Relaxed structures from a DFT study of an adatom of Cr on free-standing monolayer 2H-MoS2

They can include metastable forms and reference structures, such as a clean host or a free molecule. Learned potentials proposed many of the starting structures, and made any amorphous part.

A slab (CrMo36S72, charge +1, net moment 5 μB), relaxed in HSE06:
109
Lattice="18.902 0 0 -9.451 16.3696 0 0 0 19" pbc="T T F"
S 6.3 1.821 7.14
S 9.451 1.821 7.132
S 12.603 1.821 7.139
S -1.577 4.54 7.148
S 1.578 4.54 7.148
S 4.727 4.544 7.14
S 7.876 4.547 7.132
S 11.026 4.547 7.132
S 14.175 4.544 7.14
S -3.151 7.273 7.133
S 0 7.269 7.135
S 3.152 7.273 7.133
S 6.303 7.274 7.132
S 9.451 7.274 7.132
S 12.6 7.274 7.132
S -4.728 10.003 7.133
S -1.576 10.002 7.13
S 1.577 10.002 7.13
S 4.728 10.003 7.133
S 7.879 10.003 7.14
S 11.024 10.003 7.14
S -6.307 12.732 7.148
S -3.155 12.734 7.135
S 0 12.733 7.13
S 3.156 12.734 7.135
S 6.308 12.732 7.148
S -4.729 15.465 7.148
S -1.576 15.462 7.133
S 1.576 15.462 7.133
S 4.73 15.465 7.148
S 0 1.811 7.185
S 3.151 1.819 7.157
S 15.751 1.819 7.156
S 9.451 12.731 7.157
S -7.882 15.463 7.185
S 7.882 15.463 7.185
Mo 0 -0.001 8.735
Mo 3.164 0.007 8.712
Mo 6.306 0.001 8.688
Mo 9.451 0.001 8.68
Mo 12.596 0.001 8.688
Mo 15.738 0.007 8.712
Mo 1.589 2.736 8.712
Mo 4.732 2.731 8.696
Mo 7.878 2.73 8.683
Mo 11.024 2.73 8.683
Mo 14.17 2.731 8.696
Mo 17.314 2.736 8.712
Mo 0 5.456 8.692
Mo 3.155 5.46 8.688
Mo 6.304 5.457 8.683
Mo 9.451 5.456 8.68
Mo 12.599 5.457 8.683
Mo 15.748 5.46 8.688
Mo -4.726 8.184 8.68
Mo -1.576 8.184 8.68
Mo 1.576 8.184 8.68
Mo 4.727 8.184 8.68
Mo 7.877 8.181 8.683
Mo 11.026 8.181 8.683
Mo -6.299 10.907 8.688
Mo -3.15 10.912 8.68
Mo 0 10.913 8.677
Mo 3.151 10.912 8.68
Mo 6.3 10.907 8.688
Mo 9.451 10.906 8.696
Mo -4.725 13.641 8.692
Mo -1.574 13.642 8.68
Mo 1.575 13.641 8.68
Mo 4.726 13.641 8.692
Mo 7.876 13.625 8.712
Mo 11.027 13.625 8.713
S 6.313 1.821 10.237
S 9.451 1.819 10.23
S 12.589 1.821 10.237
S 7.879 4.548 10.23
S 11.023 4.548 10.23
S -1.584 4.568 10.244
S 1.584 4.568 10.244
S 4.734 4.556 10.237
S 14.169 4.556 10.237
S -3.152 7.282 10.231
S 0 7.282 10.231
S 3.153 7.282 10.231
S 6.301 7.275 10.23
S 9.451 7.271 10.23
S 12.601 7.275 10.23
S -4.72 9.998 10.231
S -1.573 10.004 10.226
S 1.574 10.004 10.226
S 4.721 9.998 10.231
S 7.872 9.992 10.237
S 11.031 9.991 10.237
S -6.286 12.713 10.244
S -3.144 12.728 10.231
S 0 12.73 10.226
S 3.145 12.728 10.231
S 6.287 12.713 10.244
S -4.702 15.457 10.244
S -1.568 15.458 10.231
S 1.569 15.458 10.231
S 4.703 15.457 10.244
S 3.169 1.829 10.255
S 15.733 1.829 10.255
S 0 1.871 10.274
S 9.451 12.71 10.255
S -7.83 15.434 10.274
S 7.83 15.433 10.274
Cr 0 -0.001 11.87

A slab (CrMo36S72, charge +1, net moment 5 μB), relaxed in HSE06:
109
Lattice="18.902 0 0 -9.451 16.3696 0 0 0 19" pbc="T T F"
S 0 1.815 7.088
S 3.154 1.817 7.085
S 6.301 1.82 7.075
S 9.451 1.82 7.071
S 12.6 1.82 7.075
S 15.748 1.817 7.085
S -1.576 4.543 7.076
S 1.576 4.543 7.076
S 4.727 4.547 7.073
S 7.876 4.547 7.071
S 11.025 4.547 7.071
S 14.175 4.547 7.073
S -3.152 7.275 7.071
S 0 7.274 7.071
S 3.152 7.275 7.071
S 6.302 7.275 7.073
S 9.451 7.275 7.075
S 12.6 7.275 7.073
S -4.73 10.005 7.076
S -1.577 10.005 7.071
S 1.577 10.005 7.071
S 4.73 10.005 7.076
S 7.88 10.002 7.085
S 11.022 10.002 7.085
S -6.304 12.734 7.088
S -3.153 12.735 7.076
S 0 12.734 7.071
S 3.153 12.735 7.076
S 6.304 12.734 7.088
S 9.451 12.726 7.105
S -7.871 15.463 7.106
S -4.726 15.465 7.085
S -1.575 15.462 7.073
S 1.575 15.462 7.073
S 4.726 15.465 7.085
S 7.871 15.463 7.105
Mo 0 0.008 8.645
Mo 3.166 0.009 8.644
Mo 6.306 0.002 8.626
Mo 9.451 0.002 8.62
Mo 12.595 0.002 8.626
Mo 15.736 0.009 8.644
Mo -1.578 2.73 8.632
Mo 1.578 2.73 8.632
Mo 4.73 2.732 8.627
Mo 7.877 2.73 8.62
Mo 11.024 2.73 8.62
Mo 14.172 2.732 8.627
Mo -3.152 5.457 8.621
Mo 0 5.457 8.622
Mo 3.152 5.457 8.621
Mo 6.302 5.456 8.62
Mo 9.451 5.455 8.62
Mo 12.6 5.456 8.62
Mo -4.726 8.183 8.621
Mo -1.576 8.185 8.618
Mo 1.575 8.185 8.618
Mo 4.726 8.184 8.621
Mo 7.875 8.179 8.627
Mo 11.027 8.179 8.627
Mo -6.301 10.911 8.632
Mo -3.151 10.913 8.622
Mo 0 10.914 8.618
Mo 3.15 10.913 8.622
Mo 6.301 10.911 8.632
Mo 9.451 10.896 8.644
Mo -7.868 13.637 8.645
Mo -4.723 13.643 8.632
Mo -1.574 13.643 8.621
Mo 1.574 13.643 8.621
Mo 4.723 13.643 8.632
Mo 7.869 13.638 8.644
S 0 1.834 10.184
S 3.162 1.836 10.181
S 6.308 1.823 10.173
S 9.451 1.82 10.169
S 12.594 1.823 10.173
S 15.74 1.836 10.181
S 7.877 4.547 10.169
S 11.025 4.547 10.169
S -1.577 4.555 10.172
S 1.577 4.555 10.172
S 4.729 4.553 10.171
S 14.173 4.553 10.171
S -3.149 7.276 10.168
S 0 7.278 10.167
S 3.149 7.276 10.168
S 6.297 7.27 10.171
S 9.451 7.267 10.173
S 12.604 7.27 10.171
S -4.72 9.999 10.172
S -1.574 10.003 10.167
S 1.573 10.003 10.167
S 4.72 9.999 10.172
S 7.867 9.986 10.181
S 11.035 9.986 10.181
S -6.287 12.724 10.184
S -3.143 12.73 10.172
S 0 12.731 10.168
S 3.143 12.73 10.172
S 6.287 12.725 10.184
S 9.451 12.716 10.196
S -7.862 15.469 10.196
S -4.705 15.462 10.181
S -1.569 15.461 10.171
S 1.569 15.461 10.171
S 4.705 15.462 10.181
S 7.862 15.468 10.196
Cr 9.451 14.55 11.929

A slab (CrMo36S72, net moment 6 μB), relaxed in HSE06:
109
Lattice="18.902 0 0 -9.451 16.3696 0 0 0 19" pbc="T T F"
S 3.155 1.821 7.129
S 6.301 1.819 7.119
S 9.451 1.819 7.113
S 12.602 1.819 7.119
S 15.748 1.821 7.128
S -1.577 4.543 7.126
S 1.578 4.543 7.126
S 4.726 4.547 7.119
S 7.876 4.547 7.113
S 11.027 4.547 7.112
S 14.176 4.547 7.119
S -3.15 7.275 7.114
S 0.001 7.272 7.117
S 3.151 7.275 7.114
S 6.301 7.275 7.113
S 9.452 7.275 7.113
S 12.602 7.275 7.113
S -4.725 10.003 7.114
S -1.575 10.003 7.113
S 1.576 10.003 7.113
S 4.726 10.004 7.114
S 7.877 10.003 7.119
S 11.026 10.003 7.119
S -6.305 12.732 7.126
S -3.152 12.733 7.117
S 0 12.732 7.113
S 3.153 12.733 7.117
S 6.306 12.732 7.126
S 9.451 12.727 7.129
S -4.728 15.464 7.126
S -1.575 15.46 7.114
S 1.576 15.46 7.114
S 4.728 15.464 7.126
S 0 1.816 7.152
S -7.878 15.461 7.152
S 7.879 15.461 7.151
Mo 0 -0.001 8.697
Mo 3.167 0.016 8.682
Mo 6.307 -0.001 8.666
Mo 9.451 0 8.661
Mo 12.596 -0.001 8.666
Mo 15.736 0.016 8.681
Mo 1.598 2.734 8.682
Mo 4.732 2.731 8.671
Mo 7.879 2.729 8.662
Mo 11.024 2.729 8.662
Mo 14.171 2.731 8.671
Mo 17.305 2.734 8.682
Mo -3.152 5.462 8.666
Mo 0 5.459 8.671
Mo 3.153 5.462 8.666
Mo 6.304 5.458 8.662
Mo 9.451 5.456 8.66
Mo 12.599 5.458 8.662
Mo -4.725 8.184 8.661
Mo -1.574 8.186 8.662
Mo 1.576 8.186 8.662
Mo 4.726 8.184 8.661
Mo 7.876 8.181 8.662
Mo 11.027 8.181 8.662
Mo -6.296 10.908 8.666
Mo -3.148 10.912 8.662
Mo 0.001 10.913 8.66
Mo 3.149 10.912 8.662
Mo 6.298 10.908 8.666
Mo 9.452 10.906 8.671
Mo -4.723 13.64 8.671
Mo -1.573 13.64 8.662
Mo 1.574 13.64 8.662
Mo 4.724 13.64 8.671
Mo 7.882 13.619 8.682
Mo 11.021 13.619 8.682
S 3.172 1.831 10.232
S 6.311 1.82 10.213
S 9.451 1.819 10.209
S 12.592 1.82 10.213
S 15.731 1.831 10.232
S 7.878 4.548 10.208
S 11.024 4.548 10.208
S -1.581 4.561 10.219
S 1.582 4.561 10.219
S 4.732 4.555 10.213
S 14.171 4.555 10.213
S -3.151 7.28 10.211
S 0.001 7.281 10.212
S 3.152 7.28 10.211
S 6.301 7.275 10.209
S 9.452 7.273 10.208
S 12.602 7.275 10.209
S -4.721 10 10.211
S -1.573 10.004 10.209
S 1.574 10.004 10.209
S 4.722 10 10.211
S 7.873 9.994 10.213
S 11.031 9.994 10.213
S -6.291 12.719 10.219
S -3.144 12.728 10.212
S 0.001 12.73 10.209
S 3.145 12.728 10.212
S 6.292 12.719 10.219
S 9.452 12.707 10.232
S -4.709 15.458 10.219
S -1.57 15.458 10.211
S 1.571 15.458 10.211
S 4.71 15.458 10.219
S 0 1.857 10.257
S -7.842 15.441 10.257
S 7.843 15.441 10.257
Cr 0 0 11.888

A slab (CrMo36S72, net moment 4 μB), relaxed in HSE06:
109
Lattice="18.902 0 0 -9.451 16.3696 0 0 0 19" pbc="T T F"
S 3.156 1.822 7.205
S 6.302 1.82 7.189
S 9.451 1.821 7.179
S 12.601 1.82 7.189
S 15.747 1.822 7.205
S -1.578 4.544 7.198
S 1.579 4.545 7.198
S 4.727 4.548 7.189
S 7.876 4.547 7.179
S 11.026 4.547 7.179
S 14.176 4.547 7.189
S -3.15 7.276 7.179
S 0 7.274 7.183
S 3.151 7.277 7.179
S 6.303 7.275 7.179
S 9.451 7.275 7.179
S 12.6 7.274 7.179
S -4.724 10.003 7.179
S -1.575 10.003 7.176
S 1.576 10.004 7.176
S 4.725 10.003 7.179
S 7.877 10.003 7.189
S 11.027 10.003 7.189
S -6.304 12.731 7.198
S -3.151 12.733 7.183
S 0.001 12.732 7.176
S 3.153 12.733 7.183
S 6.305 12.73 7.198
S 9.451 12.726 7.205
S -4.726 15.465 7.198
S -1.574 15.46 7.179
S 1.575 15.46 7.179
S 4.727 15.465 7.198
S 0 1.812 7.251
S -7.882 15.465 7.251
S 7.883 15.464 7.251
Mo 9.451 0.001 8.726
Mo 4.733 2.733 8.744
Mo 7.88 2.731 8.728
Mo 11.022 2.731 8.728
Mo 14.169 2.733 8.744
Mo -3.153 5.468 8.734
Mo 0 5.464 8.74
Mo 3.154 5.468 8.734
Mo 6.305 5.459 8.729
Mo 9.451 5.457 8.726
Mo 12.598 5.459 8.729
Mo -4.725 8.185 8.726
Mo -1.575 8.188 8.726
Mo 1.576 8.189 8.726
Mo 4.726 8.185 8.726
Mo 7.876 8.18 8.729
Mo 11.027 8.18 8.729
Mo -6.292 10.905 8.734
Mo -3.147 10.911 8.725
Mo 0.001 10.913 8.722
Mo 3.148 10.911 8.726
Mo 6.293 10.905 8.734
Mo 9.452 10.904 8.744
Mo -4.719 13.638 8.739
Mo -1.571 13.64 8.725
Mo 1.572 13.64 8.725
Mo 4.72 13.638 8.74
Mo -3.139 16.367 8.734
Mo 3.14 16.367 8.734
Mo 0 0.001 8.806
Mo 3.182 0.021 8.761
Mo 15.721 0.02 8.761
Mo 1.608 2.746 8.761
Mo 17.294 2.746 8.761
Mo 7.878 13.604 8.761
Mo 11.025 13.604 8.761
S 3.178 1.835 10.305
S 6.317 1.82 10.28
S 9.451 1.819 10.274
S 12.586 1.82 10.28
S 15.725 1.835 10.305
S 0 1.898 10.326
S 7.879 4.549 10.275
S 11.023 4.549 10.275
S -1.587 4.576 10.29
S 1.587 4.576 10.29
S 4.734 4.561 10.281
S 14.168 4.56 10.281
S -3.151 7.286 10.276
S 0 7.288 10.276
S 3.152 7.286 10.276
S 6.301 7.276 10.274
S 9.452 7.272 10.275
S 12.602 7.275 10.274
S -4.716 9.998 10.276
S -1.572 10.005 10.272
S 1.573 10.005 10.272
S 4.718 9.998 10.276
S 7.869 9.99 10.281
S 11.034 9.99 10.28
S -6.281 12.708 10.29
S -3.139 12.726 10.276
S 0.001 12.729 10.272
S 3.14 12.726 10.276
S 6.282 12.708 10.29
S 9.452 12.701 10.305
S -7.807 15.421 10.326
S 7.808 15.421 10.326
S -4.695 15.456 10.29
S -1.565 15.456 10.276
S 1.566 15.456 10.276
S 4.696 15.456 10.29
Cr 0.001 0 11.824

A slab (CrMo36S72, net moment 6 μB), relaxed in HSE06:
109
Lattice="18.902 0 0 -9.451 16.3696 0 0 0 19" pbc="T T F"
S 0 1.808 7.042
S 3.151 1.817 7.026
S 6.301 1.819 7.018
S 9.451 1.819 7.015
S 12.602 1.819 7.018
S 15.751 1.817 7.026
S -1.574 4.541 7.027
S 1.574 4.541 7.027
S 4.724 4.548 7.018
S 7.876 4.548 7.015
S 11.027 4.548 7.015
S 14.178 4.548 7.018
S -3.15 7.276 7.021
S 0 7.274 7.023
S 3.15 7.276 7.021
S 6.3 7.277 7.018
S 9.451 7.276 7.018
S 12.603 7.277 7.018
S -4.73 10.008 7.027
S -1.576 10.005 7.023
S 1.577 10.005 7.023
S 4.73 10.008 7.027
S 7.878 10.004 7.026
S 11.024 10.004 7.026
S -6.31 12.738 7.042
S -3.156 12.734 7.027
S 0 12.732 7.021
S 3.156 12.734 7.027
S 6.31 12.738 7.042
S 9.451 12.741 7.049
S -7.883 15.456 7.049
S -4.727 15.462 7.026
S -1.575 15.459 7.018
S 1.576 15.459 7.018
S 4.727 15.462 7.026
S 7.884 15.456 7.049
Mo 3.158 0.005 8.573
Mo 6.305 0.002 8.568
Mo 9.451 0.001 8.565
Mo 12.597 0.002 8.568
Mo 15.744 0.005 8.573
Mo 1.579 2.726 8.58
Mo 4.729 2.732 8.568
Mo 7.877 2.729 8.563
Mo 11.025 2.729 8.563
Mo 14.173 2.732 8.568
Mo 17.323 2.726 8.58
Mo -3.151 5.457 8.569
Mo 0 5.457 8.573
Mo 3.151 5.457 8.569
Mo 6.301 5.457 8.564
Mo 9.451 5.455 8.563
Mo 12.601 5.457 8.565
Mo -4.725 8.184 8.569
Mo -1.575 8.185 8.57
Mo 1.575 8.185 8.57
Mo 4.726 8.184 8.569
Mo 7.875 8.181 8.568
Mo 11.028 8.181 8.568
Mo -3.15 10.913 8.573
Mo 0 10.913 8.57
Mo 3.151 10.913 8.573
Mo 6.305 10.911 8.58
Mo 9.451 10.904 8.573
Mo 12.597 10.911 8.58
Mo -7.877 13.643 8.606
Mo -4.725 13.646 8.58
Mo -1.574 13.642 8.569
Mo 1.575 13.642 8.569
Mo 4.726 13.646 8.58
Mo 7.878 13.643 8.606
Mo -9.451 16.368 8.606
S 0 1.834 10.137
S 3.163 1.826 10.125
S 6.306 1.822 10.113
S 9.451 1.821 10.111
S 12.596 1.822 10.113
S 15.74 1.826 10.125
S 4.729 4.55 10.115
S 7.877 4.547 10.111
S 11.025 4.546 10.111
S 14.174 4.55 10.115
S -1.578 4.551 10.12
S 1.578 4.551 10.12
S -3.15 7.275 10.116
S 0 7.277 10.118
S 3.151 7.275 10.116
S 6.3 7.272 10.115
S 9.451 7.269 10.113
S 12.602 7.272 10.115
S -4.724 10 10.12
S -1.574 10.003 10.118
S 1.574 10.003 10.118
S 4.724 10 10.12
S 7.876 9.99 10.125
S 11.026 9.99 10.125
S -6.287 12.725 10.137
S -3.146 12.733 10.12
S 0 12.732 10.116
S 3.146 12.733 10.12
S 6.288 12.724 10.137
S -4.713 15.468 10.125
S -1.571 15.462 10.115
S 1.572 15.462 10.115
S 4.714 15.467 10.125
S 9.451 12.73 10.17
S -7.874 15.461 10.17
S 7.874 15.461 10.17
Cr 9.452 14.551 11.985

A slab (CrMo36S72, net moment 4 μB), relaxed in HSE06:
109
Lattice="18.902 0 0 -9.451 16.3696 0 0 0 19" pbc="T T F"
S 0 1.811 7.248
S 3.156 1.822 7.203
S 6.302 1.82 7.188
S 9.451 1.821 7.179
S 12.6 1.82 7.188
S 15.746 1.822 7.203
S -1.579 4.544 7.196
S 1.579 4.544 7.196
S 4.727 4.548 7.187
S 7.876 4.547 7.178
S 11.026 4.547 7.179
S 14.175 4.548 7.188
S -3.15 7.276 7.178
S 0 7.273 7.182
S 3.15 7.276 7.178
S 6.302 7.274 7.179
S 9.451 7.275 7.179
S 12.6 7.274 7.179
S -4.724 10.003 7.178
S -1.575 10.003 7.175
S 1.576 10.003 7.175
S 4.725 10.003 7.178
S 7.876 10.002 7.188
S 11.026 10.002 7.188
S -6.305 12.73 7.196
S -3.152 12.733 7.182
S 0 12.732 7.175
S 3.152 12.733 7.182
S 6.305 12.73 7.196
S 9.451 12.726 7.203
S -7.882 15.464 7.248
S -4.726 15.465 7.196
S -1.574 15.459 7.178
S 1.574 15.459 7.178
S 4.726 15.465 7.196
S 7.882 15.464 7.248
Mo 9.451 0 8.725
Mo 4.733 2.733 8.742
Mo 7.88 2.731 8.728
Mo 11.022 2.731 8.728
Mo 14.169 2.733 8.742
Mo -3.153 5.467 8.733
Mo 0 5.463 8.738
Mo 3.153 5.467 8.733
Mo 6.305 5.459 8.728
Mo 9.451 5.456 8.725
Mo 12.597 5.459 8.728
Mo -4.726 8.185 8.725
Mo -1.575 8.188 8.725
Mo 1.576 8.188 8.725
Mo 4.726 8.185 8.725
Mo 7.876 8.18 8.728
Mo 11.026 8.18 8.728
Mo -6.293 10.905 8.733
Mo -3.147 10.911 8.725
Mo 0 10.913 8.722
Mo 3.148 10.911 8.725
Mo 6.293 10.905 8.733
Mo 9.451 10.904 8.742
Mo -4.72 13.638 8.738
Mo -1.572 13.64 8.725
Mo 1.572 13.64 8.725
Mo 4.72 13.638 8.738
Mo -3.139 16.367 8.733
Mo 3.14 16.367 8.733
Mo 0 0 8.802
Mo 3.181 0.02 8.759
Mo 15.721 0.02 8.759
Mo 1.608 2.745 8.759
Mo 17.294 2.745 8.759
Mo 7.878 13.605 8.759
Mo 11.025 13.605 8.759
S 3.177 1.834 10.303
S 6.316 1.819 10.279
S 9.451 1.819 10.273
S 12.586 1.819 10.279
S 15.725 1.834 10.303
S 0 1.896 10.323
S 7.879 4.549 10.274
S 11.023 4.549 10.274
S -1.587 4.574 10.288
S 1.587 4.574 10.288
S 4.734 4.56 10.279
S 14.168 4.56 10.279
S -3.151 7.285 10.275
S 0 7.287 10.275
S 3.151 7.285 10.275
S 6.301 7.275 10.273
S 9.451 7.272 10.274
S 12.601 7.275 10.274
S -4.717 9.998 10.275
S -1.573 10.005 10.271
S 1.573 10.005 10.271
S 4.717 9.998 10.275
S 7.869 9.99 10.279
S 11.034 9.99 10.279
S -6.283 12.708 10.288
S -3.14 12.726 10.275
S 0 12.729 10.271
S 3.14 12.726 10.275
S 6.283 12.708 10.288
S 9.451 12.701 10.303
S -7.809 15.421 10.323
S 7.809 15.421 10.323
S -4.696 15.456 10.288
S -1.566 15.456 10.275
S 1.566 15.456 10.275
S 4.696 15.456 10.288
Cr 0 0 11.825

A slab (CrMo36S72, charge -1, net moment 7 μB), relaxed in r2SCAN+rVV10:
109
Lattice="19.0338 0 0 -9.5169 16.4837 0 0 0 19" pbc="T T F"
S 0 1.814 7.15
S 3.174 1.833 7.124
S 6.346 1.832 7.118
S 9.518 1.829 7.116
S 12.69 1.831 7.119
S 15.861 1.834 7.126
S -1.583 4.573 7.129
S 1.584 4.573 7.128
S 4.757 4.58 7.118
S 7.932 4.577 7.115
S 11.104 4.578 7.117
S 14.277 4.58 7.12
S -3.171 7.327 7.123
S 0 7.324 7.124
S 3.172 7.326 7.122
S 6.341 7.325 7.118
S 9.517 7.322 7.118
S 12.694 7.325 7.119
S -4.763 10.076 7.129
S -1.586 10.074 7.125
S 1.587 10.074 7.124
S 4.762 10.076 7.128
S 7.93 10.07 7.123
S 11.104 10.07 7.123
S -6.358 12.828 7.149
S -3.179 12.822 7.128
S 0 12.818 7.122
S 3.18 12.822 7.129
S 6.358 12.829 7.149
S -4.757 15.566 7.124
S -1.583 15.565 7.119
S 1.585 15.566 7.119
S 4.757 15.567 7.125
S 9.516 12.827 7.163
S -7.94 15.564 7.161
S 7.94 15.564 7.162
Mo 0 0.001 8.724
Mo 3.19 0.01 8.675
Mo 6.351 0.001 8.673
Mo 9.517 -0.001 8.672
Mo 12.684 0.001 8.675
Mo 15.845 0.009 8.677
Mo 1.591 2.746 8.688
Mo 7.933 2.747 8.67
Mo 11.102 2.747 8.671
Mo 17.445 2.746 8.689
Mo 4.764 2.752 8.673
Mo 14.272 2.752 8.675
Mo -3.173 5.494 8.677
Mo 0.001 5.494 8.68
Mo 3.174 5.494 8.675
Mo 6.346 5.493 8.671
Mo 9.517 5.491 8.67
Mo 12.689 5.494 8.672
Mo -4.758 8.24 8.676
Mo -1.585 8.242 8.677
Mo 1.586 8.241 8.677
Mo 4.759 8.24 8.675
Mo 7.928 8.234 8.673
Mo 11.106 8.234 8.673
Mo -3.172 10.989 8.68
Mo 0 10.988 8.677
Mo 3.172 10.988 8.68
Mo 6.349 10.984 8.688
Mo 9.516 10.965 8.675
Mo 12.684 10.984 8.688
Mo -7.93 13.736 8.723
Mo -4.758 13.741 8.688
Mo -1.585 13.736 8.676
Mo 1.586 13.736 8.676
Mo 4.758 13.74 8.689
Mo 7.929 13.736 8.723
S 3.19 1.842 10.236
S 6.35 1.835 10.224
S 9.517 1.831 10.225
S 12.685 1.834 10.226
S 15.847 1.843 10.237
S -1.587 4.584 10.235
S 1.589 4.584 10.234
S 4.762 4.58 10.227
S 7.933 4.576 10.224
S 11.101 4.578 10.225
S 14.272 4.581 10.229
S -3.172 7.326 10.23
S 0 7.326 10.232
S 3.174 7.325 10.229
S 6.343 7.321 10.227
S 9.517 7.317 10.224
S 12.691 7.321 10.228
S -4.757 10.068 10.234
S -1.584 10.072 10.232
S 1.585 10.073 10.232
S 4.756 10.067 10.233
S 7.93 10.052 10.237
S 11.103 10.054 10.237
S -3.168 12.822 10.233
S 0 12.819 10.23
S 3.169 12.82 10.234
S -4.742 15.575 10.236
S -1.581 15.569 10.227
S 1.582 15.569 10.228
S 4.742 15.574 10.237
S 0.001 1.85 10.257
S -6.327 12.81 10.256
S 6.328 12.81 10.256
S 9.516 12.784 10.29
S -7.901 15.586 10.29
S 7.903 15.584 10.292
Cr 9.522 14.653 11.885

A slab (CrMo36S72, charge -1, net moment 3 μB), relaxed in r2SCAN+rVV10:
109
Lattice="19.0338 0 0 -9.5169 16.4837 0 0 0 19" pbc="T T F"
S 3.162 1.829 7.414
S 6.339 1.828 7.378
S 9.517 1.828 7.37
S 12.694 1.828 7.378
S 15.872 1.83 7.414
S -1.581 4.565 7.402
S 1.58 4.564 7.402
S 4.752 4.579 7.382
S 7.928 4.58 7.37
S 11.106 4.58 7.371
S 14.282 4.579 7.383
S -3.169 7.327 7.388
S 0 7.322 7.392
S 3.169 7.327 7.388
S 6.341 7.332 7.383
S 9.517 7.332 7.379
S 12.693 7.331 7.383
S -4.767 10.084 7.402
S -1.59 10.075 7.392
S 1.59 10.075 7.392
S 4.768 10.084 7.403
S 7.928 10.084 7.415
S 11.107 10.083 7.414
S -3.188 12.822 7.402
S 0 12.817 7.388
S 3.187 12.822 7.403
S -4.766 15.56 7.414
S -1.589 15.561 7.382
S 1.59 15.561 7.383
S 4.767 15.56 7.415
S -0.001 1.78 7.465
S -6.389 12.843 7.465
S 6.387 12.844 7.465
S 9.517 12.832 7.51
S -7.934 15.566 7.499
S 7.938 15.563 7.506
Mo 6.355 0.003 8.944
Mo 12.68 0.003 8.945
Mo 7.931 2.747 8.925
Mo 11.102 2.747 8.926
Mo 4.767 2.754 8.944
Mo 14.267 2.754 8.945
Mo -3.169 5.497 8.946
Mo 3.17 5.496 8.945
Mo 6.343 5.495 8.931
Mo 9.517 5.493 8.926
Mo 12.691 5.495 8.931
Mo -4.754 8.242 8.946
Mo -1.585 8.242 8.945
Mo 1.585 8.242 8.945
Mo 4.754 8.242 8.945
Mo 7.93 8.232 8.945
Mo 11.104 8.231 8.945
Mo 0 10.987 8.945
Mo -1.585 13.733 8.945
Mo 1.584 13.733 8.945
Mo 0 16.481 8.931
Mo 3.208 0.022 8.984
Mo 15.826 0.024 8.983
Mo -1.592 2.756 8.98
Mo 1.59 2.754 8.979
Mo 0 5.496 8.954
Mo 9.519 10.944 8.982
Mo -6.339 10.979 8.981
Mo -3.171 10.987 8.954
Mo 3.17 10.987 8.955
Mo 6.339 10.981 8.982
Mo -4.752 13.735 8.98
Mo 4.751 13.735 8.982
Mo 7.936 13.744 9.061
Mo -7.939 13.754 9.057
Mo 9.524 16.462 9.055
S 6.359 1.839 10.494
S 9.517 1.834 10.48
S 12.674 1.839 10.494
S 3.201 1.866 10.525
S 15.832 1.866 10.526
S -1.589 4.597 10.518
S 1.589 4.596 10.517
S 4.766 4.587 10.494
S 7.933 4.577 10.48
S 11.101 4.577 10.48
S 14.268 4.587 10.495
S -3.17 7.326 10.502
S 0 7.33 10.503
S 3.17 7.326 10.501
S 6.341 7.315 10.494
S 9.517 7.308 10.494
S 12.693 7.315 10.495
S 7.918 10.032 10.525
S 11.118 10.031 10.525
S -4.743 10.061 10.518
S -1.582 10.07 10.503
S 1.581 10.07 10.503
S 4.743 10.06 10.518
S -3.155 12.813 10.517
S 0 12.818 10.501
S 3.154 12.813 10.517
S -4.715 15.576 10.524
S -1.575 15.57 10.494
S 1.575 15.57 10.494
S 4.716 15.577 10.525
S 0 1.855 10.553
S -6.321 12.807 10.556
S 6.318 12.805 10.56
S 9.514 12.661 10.722
S -7.789 15.647 10.715
S 7.789 15.643 10.719
Cr 9.518 14.654 11.63
